Relaxed structures from a DFT study of Ga at the Σ3 (111)[1-10] symmetric tilt grain boundary in fcc Cu

They can include metastable forms and reference structures, such as a clean host or a free molecule. Learned potentials proposed many of the starting structures, and made any amorphous part.

A periodic cell (Cu143Ga), relaxed in r2SCAN with the first 12 atoms held:
144
Lattice="7.5851 -4.3793 0 7.5851 4.3793 0 0 0 24.7719" pbc="T T T"
Cu 5.057 -2.19 0
Cu 7.585 -2.19 0
Cu 10.113 -2.19 0
Cu 1.264 0 0
Cu 3.793 0 0
Cu 6.321 0 0
Cu 8.849 0 0
Cu 11.378 0 0
Cu 13.906 0 0
Cu 5.057 2.19 0
Cu 7.585 2.19 0
Cu 10.113 2.19 0
Cu 6.314 -2.915 2.065
Cu 8.843 -2.916 2.065
Cu 2.522 -0.726 2.065
Cu 5.05 -0.726 2.066
Cu 7.579 -0.726 2.066
Cu 10.107 -0.726 2.066
Cu 12.635 -0.726 2.066
Cu 3.787 1.464 2.065
Cu 6.315 1.464 2.066
Cu 8.843 1.463 2.065
Cu 11.371 1.464 2.066
Cu 7.579 3.653 2.065
Cu 7.572 -3.642 4.124
Cu 3.779 -1.452 4.125
Cu 6.308 -1.452 4.126
Cu 8.837 -1.453 4.126
Cu 11.365 -1.453 4.126
Cu 2.516 0.738 4.124
Cu 5.044 0.738 4.126
Cu 7.573 0.737 4.127
Cu 10.1 0.737 4.126
Cu 12.629 0.738 4.126
Cu 6.309 2.927 4.126
Cu 8.836 2.927 4.124
Cu 5.037 -2.178 6.188
Cu 7.566 -2.179 6.186
Cu 10.096 -2.18 6.186
Cu 1.245 0.011 6.183
Cu 3.773 0.011 6.186
Cu 6.303 0.011 6.188
Cu 8.831 0.009 6.188
Cu 11.359 0.01 6.188
Cu 13.888 0.011 6.186
Cu 5.04 2.201 6.188
Cu 7.568 2.2 6.187
Cu 10.094 2.2 6.186
Cu 6.295 -2.905 8.248
Cu 8.826 -2.907 8.246
Cu 2.505 -0.716 8.246
Cu 5.033 -0.715 8.249
Cu 7.561 -0.719 8.249
Cu 10.092 -0.719 8.249
Cu 12.62 -0.715 8.249
Cu 3.773 1.475 8.248
Cu 6.301 1.473 8.249
Cu 8.827 1.469 8.248
Cu 11.353 1.473 8.249
Cu 7.563 3.663 8.246
Cu 7.548 -3.628 10.302
Cu 3.769 -1.446 10.309
Cu 6.29 -1.442 10.312
Cu 8.821 -1.438 10.309
Cu 11.353 -1.441 10.312
Cu 5.033 0.747 10.313
Cu 7.557 0.742 10.312
Cu 10.087 0.742 10.313
Cu 12.611 0.748 10.312
Cu 2.51 0.752 10.302
Cu 6.288 2.933 10.309
Cu 8.821 2.925 10.302
Cu 5.026 -2.172 12.386
Cu 7.544 -2.156 12.387
Cu 10.088 -2.156 12.386
Ga 1.232 0.019 12.386
Cu 3.776 0.018 12.386
Cu 6.288 0.019 12.386
Cu 8.816 0.022 12.386
Cu 11.345 0.019 12.386
Cu 13.856 0.018 12.387
Cu 5.021 2.207 12.386
Cu 7.543 2.195 12.386
Cu 10.09 2.195 12.386
Cu 7.549 -3.629 14.471
Cu 3.77 -1.447 14.463
Cu 6.29 -1.442 14.46
Cu 8.822 -1.44 14.463
Cu 11.354 -1.441 14.46
Cu 5.033 0.747 14.46
Cu 7.557 0.741 14.46
Cu 10.087 0.741 14.46
Cu 12.611 0.747 14.46
Cu 2.511 0.751 14.47
Cu 6.29 2.933 14.463
Cu 8.822 2.924 14.47
Cu 6.296 -2.906 16.524
Cu 8.828 -2.908 16.526
Cu 2.506 -0.717 16.526
Cu 5.034 -0.715 16.523
Cu 7.562 -0.719 16.523
Cu 10.092 -0.72 16.523
Cu 12.621 -0.715 16.523
Cu 3.774 1.475 16.524
Cu 6.301 1.473 16.523
Cu 8.827 1.468 16.524
Cu 11.353 1.472 16.523
Cu 7.564 3.662 16.526
Cu 5.037 -2.178 18.584
Cu 7.567 -2.18 18.586
Cu 10.096 -2.18 18.586
Cu 1.246 0.01 18.59
Cu 3.774 0.011 18.586
Cu 6.303 0.011 18.585
Cu 8.831 0.009 18.585
Cu 11.359 0.01 18.585
Cu 13.888 0.011 18.586
Cu 5.039 2.201 18.585
Cu 7.567 2.2 18.586
Cu 10.094 2.2 18.586
Cu 7.571 -3.642 20.648
Cu 3.778 -1.452 20.647
Cu 6.307 -1.452 20.646
Cu 8.836 -1.452 20.647
Cu 11.364 -1.452 20.646
Cu 2.515 0.738 20.648
Cu 5.043 0.738 20.646
Cu 7.572 0.738 20.646
Cu 10.099 0.737 20.646
Cu 12.628 0.738 20.646
Cu 6.308 2.927 20.647
Cu 8.835 2.927 20.648
Cu 6.313 -2.915 22.707
Cu 8.842 -2.915 22.707
Cu 2.521 -0.726 22.707
Cu 5.049 -0.725 22.706
Cu 7.578 -0.726 22.707
Cu 10.106 -0.726 22.706
Cu 12.635 -0.726 22.707
Cu 3.786 1.464 22.707
Cu 6.314 1.464 22.706
Cu 8.842 1.463 22.707
Cu 11.37 1.464 22.706
Cu 7.578 3.653 22.707

A periodic cell (Cu143Ga), relaxed in r2SCAN with the first 12 atoms held:
144
Lattice="7.5851 -4.3793 0 7.5851 4.3793 0 0 0 24.7719" pbc="T T T"
Cu 5.057 -2.19 0
Cu 7.585 -2.19 0
Cu 10.113 -2.19 0
Cu 1.264 0 0
Cu 3.793 0 0
Cu 6.321 0 0
Cu 8.849 0 0
Cu 11.378 0 0
Cu 13.906 0 0
Cu 5.057 2.19 0
Cu 7.585 2.19 0
Cu 10.113 2.19 0
Cu 6.314 -2.915 2.066
Cu 8.842 -2.915 2.064
Cu 2.522 -0.726 2.064
Cu 5.05 -0.726 2.065
Cu 7.578 -0.726 2.066
Cu 10.107 -0.726 2.065
Cu 12.636 -0.726 2.066
Cu 3.786 1.464 2.064
Cu 6.315 1.464 2.066
Cu 8.843 1.463 2.066
Cu 11.37 1.463 2.066
Cu 7.579 3.653 2.065
Cu 7.571 -3.641 4.125
Cu 3.778 -1.452 4.125
Cu 6.305 -1.451 4.126
Cu 8.835 -1.452 4.125
Cu 11.365 -1.452 4.125
Cu 2.514 0.738 4.12
Cu 5.043 0.739 4.125
Cu 7.571 0.738 4.127
Cu 10.1 0.736 4.127
Cu 12.628 0.738 4.127
Cu 6.309 2.928 4.127
Cu 8.836 2.927 4.125
Cu 5.036 -2.179 6.189
Cu 7.563 -2.177 6.186
Cu 10.095 -2.179 6.183
Cu 1.246 0.011 6.183
Cu 3.773 0.011 6.183
Cu 6.301 0.013 6.189
Cu 8.829 0.009 6.189
Cu 11.36 0.009 6.189
Cu 13.888 0.013 6.189
Cu 5.041 2.202 6.186
Cu 7.569 2.2 6.189
Cu 10.095 2.196 6.186
Cu 8.818 -2.901 8.239
Cu 2.506 -0.728 8.239
Cu 5.038 -0.719 8.248
Cu 10.091 -0.713 8.248
Cu 3.779 1.478 8.239
Cu 7.56 3.66 8.248
Cu 6.296 -2.904 8.253
Cu 7.56 -0.716 8.253
Cu 12.623 -0.715 8.254
Cu 6.302 1.474 8.254
Cu 8.827 1.469 8.254
Cu 11.356 1.469 8.254
Cu 7.54 -3.633 10.321
Cu 3.774 -1.458 10.321
Cu 6.294 -1.444 10.321
Cu 8.813 -1.429 10.321
Cu 11.358 -1.429 10.321
Ga 2.501 0.746 10.326
Cu 5.046 0.746 10.321
Cu 7.558 0.746 10.321
Cu 10.086 0.746 10.321
Cu 12.615 0.746 10.321
Cu 6.293 2.936 10.321
Cu 8.813 2.921 10.321
Cu 5.028 -2.172 12.394
Cu 7.55 -2.169 12.4
Cu 10.082 -2.159 12.409
Cu 1.222 0.013 12.409
Cu 3.771 0.013 12.409
Cu 6.292 0.017 12.394
Cu 8.817 0.022 12.394
Cu 11.345 0.023 12.394
Cu 13.871 0.017 12.394
Cu 5.027 2.211 12.4
Cu 7.549 2.207 12.394
Cu 10.081 2.205 12.4
Cu 7.558 -3.633 14.465
Cu 3.766 -1.447 14.464
Cu 6.292 -1.443 14.465
Cu 8.821 -1.444 14.465
Cu 11.354 -1.443 14.465
Cu 2.502 0.745 14.469
Cu 5.032 0.747 14.464
Cu 7.559 0.746 14.463
Cu 10.087 0.742 14.465
Cu 12.615 0.745 14.463
Cu 6.297 2.937 14.465
Cu 8.823 2.933 14.465
Cu 6.3 -2.907 16.524
Cu 8.829 -2.908 16.526
Cu 2.508 -0.719 16.526
Cu 5.035 -0.717 16.525
Cu 7.564 -0.718 16.524
Cu 10.093 -0.72 16.525
Cu 12.622 -0.718 16.524
Cu 3.773 1.472 16.526
Cu 6.301 1.473 16.524
Cu 8.829 1.471 16.524
Cu 11.357 1.471 16.524
Cu 7.566 3.662 16.525
Cu 5.04 -2.18 18.585
Cu 7.569 -2.18 18.586
Cu 10.097 -2.18 18.587
Cu 1.248 0.01 18.587
Cu 3.776 0.01 18.587
Cu 6.304 0.01 18.585
Cu 8.833 0.01 18.585
Cu 11.361 0.009 18.585
Cu 13.89 0.009 18.585
Cu 5.04 2.2 18.586
Cu 7.569 2.2 18.585
Cu 10.096 2.199 18.586
Cu 7.572 -3.642 20.647
Cu 3.779 -1.452 20.647
Cu 6.308 -1.452 20.647
Cu 8.837 -1.452 20.647
Cu 11.364 -1.452 20.647
Cu 2.515 0.738 20.648
Cu 5.044 0.738 20.647
Cu 7.572 0.738 20.646
Cu 10.101 0.738 20.647
Cu 12.628 0.737 20.646
Cu 6.308 2.927 20.647
Cu 8.836 2.927 20.647
Cu 6.313 -2.916 22.706
Cu 8.842 -2.915 22.707
Cu 2.521 -0.726 22.707
Cu 5.049 -0.725 22.707
Cu 7.578 -0.725 22.707
Cu 10.107 -0.726 22.707
Cu 12.635 -0.726 22.707
Cu 3.785 1.464 22.707
Cu 6.314 1.464 22.707
Cu 8.842 1.464 22.707
Cu 11.37 1.464 22.707
Cu 7.578 3.653 22.707

A slab (Cu143Ga), relaxed in r2SCAN with the first 12 atoms held:
144
Lattice="7.5851 -4.3793 0 7.5851 4.3793 0 0 0 35.64" pbc="T T F"
Cu 5.057 -2.19 18.85
Cu 7.586 -2.19 18.85
Cu 10.114 -2.19 18.85
Cu 1.265 0 18.85
Cu 3.793 0 18.85
Cu 6.322 0 18.85
Cu 8.85 0 18.85
Cu 11.378 0 18.85
Cu 13.907 0 18.85
Cu 5.057 2.189 18.85
Cu 7.586 2.189 18.85
Cu 10.114 2.189 18.85
Ga 1.263 0.002 6.264
Cu 5.055 -2.187 6.48
Cu 7.583 -2.186 6.467
Cu 10.114 -2.186 6.467
Cu 3.794 0.002 6.467
Cu 6.321 0.002 6.478
Cu 8.849 0.001 6.48
Cu 11.377 0.001 6.478
Cu 13.903 0.002 6.467
Cu 5.058 2.192 6.48
Cu 7.584 2.19 6.467
Cu 10.114 2.19 6.466
Cu 7.589 -3.65 8.533
Cu 3.791 -1.458 8.524
Cu 6.324 -1.461 8.516
Cu 8.85 -1.46 8.523
Cu 11.375 -1.461 8.515
Cu 2.524 0.729 8.532
Cu 5.053 0.73 8.516
Cu 7.586 0.734 8.515
Cu 10.113 0.735 8.516
Cu 12.646 0.73 8.516
Cu 6.322 2.921 8.523
Cu 8.849 2.925 8.532
Cu 6.321 -2.919 10.583
Cu 8.853 -2.919 10.59
Cu 2.534 -0.732 10.589
Cu 5.061 -0.731 10.578
Cu 7.589 -0.731 10.578
Cu 10.118 -0.732 10.578
Cu 12.646 -0.731 10.578
Cu 3.801 1.46 10.583
Cu 6.326 1.458 10.578
Cu 8.854 1.454 10.583
Cu 11.382 1.457 10.578
Cu 7.588 3.647 10.589
Cu 5.054 -2.187 12.648
Cu 7.583 -2.188 12.649
Cu 10.114 -2.187 12.648
Cu 3.793 0.002 12.648
Cu 6.32 0.001 12.644
Cu 8.848 -0.001 12.648
Cu 11.377 0.001 12.644
Cu 13.904 0.002 12.648
Cu 5.058 2.192 12.648
Cu 7.584 2.189 12.648
Cu 10.113 2.189 12.648
Cu 1.264 0.001 12.651
Cu 7.583 -3.648 14.715
Cu 3.791 -1.458 14.715
Cu 6.319 -1.457 14.715
Cu 8.848 -1.458 14.716
Cu 11.377 -1.458 14.715
Cu 2.528 0.732 14.714
Cu 5.057 0.731 14.714
Cu 7.583 0.73 14.714
Cu 10.113 0.73 14.715
Cu 12.639 0.731 14.715
Cu 6.32 2.921 14.716
Cu 8.848 2.92 14.714
Cu 6.318 -2.917 16.779
Cu 8.847 -2.918 16.778
Cu 2.526 -0.728 16.778
Cu 5.054 -0.728 16.779
Cu 7.583 -0.728 16.78
Cu 10.111 -0.728 16.78
Cu 12.64 -0.728 16.78
Cu 3.791 1.462 16.779
Cu 6.319 1.461 16.779
Cu 8.847 1.461 16.778
Cu 11.375 1.462 16.779
Cu 7.583 3.651 16.778
Cu 6.323 -2.92 20.92
Cu 8.852 -2.92 20.92
Cu 2.53 -0.731 20.92
Cu 5.059 -0.731 20.92
Cu 7.587 -0.731 20.92
Cu 10.115 -0.731 20.92
Cu 12.644 -0.731 20.92
Cu 3.795 1.459 20.92
Cu 6.323 1.459 20.92
Cu 8.851 1.459 20.921
Cu 11.38 1.459 20.92
Cu 7.587 3.648 20.92
Cu 7.587 -3.65 22.986
Cu 3.795 -1.461 22.986
Cu 6.323 -1.461 22.986
Cu 8.852 -1.461 22.986
Cu 11.38 -1.461 22.985
Cu 2.531 0.729 22.986
Cu 5.059 0.729 22.986
Cu 7.588 0.729 22.986
Cu 10.116 0.729 22.986
Cu 12.645 0.729 22.986
Cu 6.324 2.919 22.986
Cu 8.852 2.919 22.986
Cu 5.059 -2.19 25.051
Cu 7.587 -2.19 25.052
Cu 10.116 -2.19 25.051
Cu 1.267 -0.001 25.052
Cu 3.795 0 25.051
Cu 6.323 0 25.051
Cu 8.851 0 25.051
Cu 11.38 -0.001 25.051
Cu 13.908 0 25.052
Cu 5.059 2.189 25.051
Cu 7.587 2.189 25.051
Cu 10.116 2.189 25.051
Cu 6.322 -2.919 27.111
Cu 8.85 -2.919 27.111
Cu 2.529 -0.729 27.111
Cu 5.058 -0.729 27.111
Cu 7.586 -0.729 27.111
Cu 10.114 -0.729 27.111
Cu 12.642 -0.729 27.111
Cu 3.793 1.46 27.111
Cu 6.321 1.461 27.111
Cu 8.85 1.461 27.111
Cu 11.378 1.461 27.111
Cu 7.586 3.65 27.111
Cu 7.588 -3.65 29.154
Cu 3.796 -1.46 29.153
Cu 6.324 -1.46 29.153
Cu 8.852 -1.46 29.153
Cu 11.381 -1.46 29.153
Cu 2.531 0.729 29.153
Cu 5.059 0.729 29.152
Cu 7.588 0.73 29.153
Cu 10.117 0.729 29.153
Cu 12.645 0.729 29.153
Cu 6.324 2.919 29.153
Cu 8.853 2.919 29.153

A slab (Cu143Ga), relaxed in r2SCAN with the first 12 atoms held:
144
Lattice="7.5851 -4.3793 0 7.5851 4.3793 0 0 0 35.64" pbc="T T F"
Cu 5.057 -2.19 18.85
Cu 7.586 -2.19 18.85
Cu 10.114 -2.19 18.85
Cu 1.265 0 18.85
Cu 3.793 0 18.85
Cu 6.322 0 18.85
Cu 8.85 0 18.85
Cu 11.378 0 18.85
Cu 13.907 0 18.85
Cu 5.057 2.189 18.85
Cu 7.586 2.189 18.85
Cu 10.114 2.189 18.85
Cu 5.058 -2.188 6.479
Cu 7.586 -2.188 6.479
Cu 10.115 -2.189 6.479
Cu 1.265 0.002 6.478
Cu 3.794 0.001 6.478
Cu 6.322 0.001 6.477
Cu 8.85 0.001 6.479
Cu 11.379 0.001 6.479
Cu 13.907 0.001 6.479
Cu 5.058 2.191 6.479
Cu 7.586 2.191 6.479
Cu 10.114 2.191 6.479
Cu 7.585 -3.647 8.521
Cu 3.792 -1.458 8.521
Cu 6.321 -1.458 8.521
Cu 8.849 -1.458 8.521
Cu 11.377 -1.458 8.521
Cu 2.528 0.731 8.521
Cu 5.056 0.731 8.521
Cu 7.585 0.732 8.521
Cu 10.113 0.732 8.521
Cu 12.642 0.732 8.522
Cu 6.321 2.921 8.522
Cu 8.849 2.921 8.521
Cu 6.324 -2.919 10.582
Cu 8.853 -2.919 10.581
Cu 2.531 -0.73 10.582
Cu 5.059 -0.729 10.581
Cu 7.587 -0.73 10.581
Cu 10.117 -0.729 10.58
Cu 12.644 -0.729 10.581
Cu 3.795 1.46 10.581
Cu 6.324 1.46 10.581
Cu 8.852 1.459 10.58
Cu 11.381 1.46 10.582
Cu 7.587 3.65 10.581
Cu 5.058 -2.189 12.648
Cu 7.587 -2.189 12.647
Cu 10.116 -2.189 12.646
Cu 1.266 0 12.647
Cu 3.794 0 12.647
Cu 6.322 -0.001 12.647
Cu 8.851 0.001 12.646
Cu 11.38 0 12.647
Cu 13.908 0 12.647
Cu 5.059 2.19 12.647
Cu 7.587 2.19 12.646
Cu 10.115 2.19 12.647
Cu 7.585 -3.649 14.714
Cu 3.793 -1.459 14.714
Cu 6.321 -1.46 14.715
Cu 8.85 -1.459 14.714
Cu 11.378 -1.459 14.714
Cu 2.528 0.731 14.714
Cu 5.057 0.73 14.714
Cu 7.585 0.73 14.714
Cu 10.114 0.731 14.714
Cu 12.642 0.73 14.714
Cu 6.322 2.919 14.715
Cu 8.85 2.92 14.713
Cu 6.319 -2.919 16.779
Cu 8.848 -2.918 16.78
Cu 2.527 -0.728 16.779
Cu 5.055 -0.729 16.779
Cu 7.584 -0.729 16.778
Cu 10.112 -0.728 16.779
Cu 12.64 -0.729 16.778
Cu 3.791 1.461 16.778
Cu 6.319 1.461 16.779
Cu 8.848 1.461 16.778
Cu 11.376 1.461 16.779
Cu 7.584 3.65 16.779
Cu 6.32 -2.919 20.92
Cu 8.849 -2.919 20.918
Cu 2.528 -0.728 20.92
Cu 5.055 -0.729 20.92
Cu 7.585 -0.73 20.92
Cu 10.114 -0.73 20.92
Cu 12.643 -0.729 20.92
Cu 3.792 1.461 20.92
Cu 6.321 1.46 20.92
Cu 8.85 1.459 20.92
Cu 11.378 1.461 20.92
Cu 7.585 3.649 20.92
Cu 7.585 -3.649 22.985
Cu 3.789 -1.46 22.987
Cu 6.316 -1.457 22.986
Cu 8.849 -1.46 22.985
Cu 11.381 -1.458 22.985
Cu 2.528 0.731 22.985
Cu 5.056 0.732 22.987
Cu 7.584 0.729 22.987
Cu 10.114 0.728 22.986
Cu 12.642 0.731 22.987
Cu 6.323 2.92 22.986
Cu 8.849 2.915 22.985
Cu 7.577 -2.186 25.043
Cu 10.127 -2.186 25.044
Cu 1.267 -0.015 25.044
Cu 5.056 -2.19 25.056
Cu 3.8 -0.005 25.052
Cu 6.32 0 25.057
Cu 8.852 0.002 25.052
Cu 11.384 0 25.057
Cu 13.905 -0.005 25.053
Cu 5.063 2.189 25.057
Cu 7.588 2.183 25.057
Cu 10.117 2.182 25.057
Cu 6.307 -2.921 27.124
Ga 8.851 -2.921 27.132
Cu 2.537 -0.746 27.125
Cu 5.058 -0.732 27.126
Cu 7.578 -0.717 27.125
Cu 10.122 -0.718 27.124
Cu 12.643 -0.732 27.125
Cu 3.811 1.459 27.125
Cu 6.323 1.458 27.124
Cu 8.851 1.459 27.125
Cu 11.379 1.458 27.124
Cu 7.579 3.634 27.124
Cu 7.579 -3.657 29.201
Cu 3.798 -1.464 29.174
Cu 6.322 -1.462 29.183
Cu 8.851 -1.453 29.202
Cu 11.38 -1.462 29.182
Cu 2.538 0.722 29.201
Cu 5.062 0.724 29.174
Cu 7.588 0.731 29.174
Cu 10.116 0.731 29.173
Cu 12.641 0.725 29.173
Cu 6.319 2.914 29.173
Cu 8.851 2.915 29.183
